Crystal record: BaPtSeO6 (P312)

BaPtSeO6 was built from BaPtTeO6 (P312; itself a constructed crystal) by replacing Te by Se.

We optimised the atoms and lattice with plane-wave r2SCAN in our DFT code, keeping the symmetry. We then ran G0W0@HSE06 (VASP) on the result. For comparison we relaxed it with PBEsol (our DFT code).

Computing times, on virtual CPUs of a shared AMD EPYC server
Method | k-points | One run
r2SCAN (our DFT code) | 6×6×5 | 45 s on 1 CPU
PBEsol (our DFT code) | 6×6×5 | 26 s on 1 CPU
r2SCAN+D3(BJ) (our DFT code) | 6×6×5 | 57 s on 1 CPU
MS1 (VASP) | 6×6×5 | not given
DD-r2SCANH (VASP) | 3×3×3 | not given
HSE06 (VASP) | 3×3×3 | not given
G0W0@HSE06 (VASP) | 3×3×3 | not given
evGW@r2SCAN (VASP) | 3×3×2 | not given
G0W0+BSE (VASP) | 6×6×5 | not given
One run is the wall time to compute the 9-atom cell from scratch, at fixed geometry with those k-points, plus any analysis of its bands, orbitals and charges, which differs between methods. One run of DD-r2SCANH (VASP) leaves out the run for its permittivity. The time of a method with +BSE in its name includes its semilocal bands and screening, but not the run whose gap it borrows.

The G0W0@HSE06 gap is rough, as its basis and k-mesh aren't fully converged. Spin-orbit coupling is left out of the properties listed below, though the crystal holds Pt.

Property | r2SCAN | G0W0@HSE06 | PBEsol
Band gap (eV) | 2.54 | 4.74 | 2.01
Formation energy (eV/atom) | −1.337 | n/a | −1.314
Volume per atom (Å³) | 14.46 | n/a | 14.31
Mean static permittivity | 10.0 | n/a | 10.6
Bulk modulus (GPa) | n/a | n/a | 110
Harmonic-mean electron mass (m_e) | 1.130 | n/a | 1.021

In r2SCAN the gap is nearly direct; the valence edge is mainly O p and Pt d; the conduction edge is mainly O p and Pt d. evGW@r2SCAN tends to overestimate gaps. The self-consistent evGW@r2SCAN in the program VASP gives a band gap of 4.84 eV. Excitons were added by the Bethe-Salpeter equation (G0W0+BSE, in VASP), on r2SCAN bands moved rigidly to the gap of G0W0@HSE06. In tests, such excitons' binding energies lay 10 to 90% above those of published calculations. The ions are held still. In a polar crystal their screening weakens the real binding, at times severalfold if it is well under 1 eV. The equation's k-mesh and limited bands can put its refractive index 5% off, or 10% near the absorption edge. Too narrow a borrowed gap puts the excitons too low by as much, and an index too high. In G0W0+BSE, the lowest direct exciton's binding energy is 1.44 eV and the mean refractive index at 589 nm is 2.09. The binding energy counts from the smallest direct gap, and that exciton is dark or weak.

At 0 K, r2SCAN finds no imaginary vibration at the zone centre.

The crystal is trigonal (P312). Its primitive cell in extended XYZ format, in Å:
9
Lattice="5.0868 0 0 -2.5434 4.4053 0 0 0 5.8065" pbc="T T T"
O 1.892 0.119 3.942
O 4.038 1.579 3.942
O 1.7 2.708 3.942
O 3.386 2.708 1.864
O 3.195 0.119 1.864
O 1.049 1.579 1.864
Se 2.543 1.468 2.903
Ba 0 0 0
Pt 0 2.937 2.903

Ba has 6 O at 2.66 Å; Pt has 6 O at 2.01 Å; Se has 6 O at 1.82 Å.